Relaxed point defects in Ca6Si2Mg21 (R3m)

Each is one defect in a periodic cell, named by the atoms that it adds and removes. Nearby atoms may have rearranged, and its site needn't be the most stable one. Unless it was free, the lattice is the bulk crystal's, which may come from another functional.

One interstitial H atom (Ca12HMg42Si4), relaxed in r2SCAN with the lattice free:
59
Lattice="5.0569 8.7589 0 5.0569 -8.7589 0 20.2278 11.6785 -16.507" pbc="T T T"
Mg 25.29 8.764 -15.292
Mg 23.718 13.695 -15.113
Mg 26.863 13.695 -15.113
Mg 25.29 16.419 -15.113
Ca 18.287 10.56 -14.837
Ca 22.18 10.56 -14.837
Ca 20.233 13.931 -14.837
Mg 22.947 7.411 -13.365
Mg 25.29 11.47 -13.365
Mg 22.577 16.17 -13.365
Mg 20.233 5.844 -12.535
Si 15.176 8.764 -12.35
Mg 20.233 8.86 -12.438
Mg 17.788 13.096 -12.438
Mg 22.679 13.096 -12.438
Si 20.233 11.684 -12.217
Mg 17.537 10.127 -11.433
Mg 22.929 10.127 -11.433
Mg 20.233 14.797 -11.433
Ca 20.233 3.564 -9.899
Ca 18.259 6.985 -9.899
Ca 22.208 6.985 -9.899
Mg 16.709 3.81 -9.773
Mg 20.233 9.914 -9.773
Mg 18.701 12.568 -9.773
Mg 15.176 8.764 -9.49
Mg 17.687 1.475 -8.287
Mg 15.176 5.824 -8.287
Mg 17.723 10.234 -8.287
H 10.12 5.844 -8.081
Mg 15.176 2.925 -7.02
Mg 13.612 7.861 -6.873
Mg 16.741 7.861 -6.873
Mg 15.176 10.57 -6.873
Ca 8.229 4.753 -6.638
Ca 12.01 4.753 -6.638
Ca 10.12 8.028 -6.638
Mg 12.843 1.578 -5.131
Mg 15.176 5.619 -5.131
Mg 12.453 10.337 -5.131
Mg 10.12 0.005 -4.305
Mg 10.12 3.03 -4.218
Mg 7.682 7.251 -4.218
Mg 12.557 7.251 -4.218
Si 5.063 2.925 -4.05
Si 10.12 5.844 -4.004
Mg 7.437 4.296 -3.202
Mg 12.802 4.296 -3.202
Mg 10.12 8.941 -3.202
Ca 10.12 -2.306 -1.683
Ca 8.118 1.161 -1.683
Ca 12.121 1.161 -1.683
Mg 6.601 -2.026 -1.539
Mg 10.12 4.068 -1.539
Mg 8.581 6.732 -1.539
Mg 5.063 2.925 -1.212
Mg 7.572 -4.363 -0.037
Mg 5.063 -0.017 -0.037
Mg 7.61 4.396 -0.037
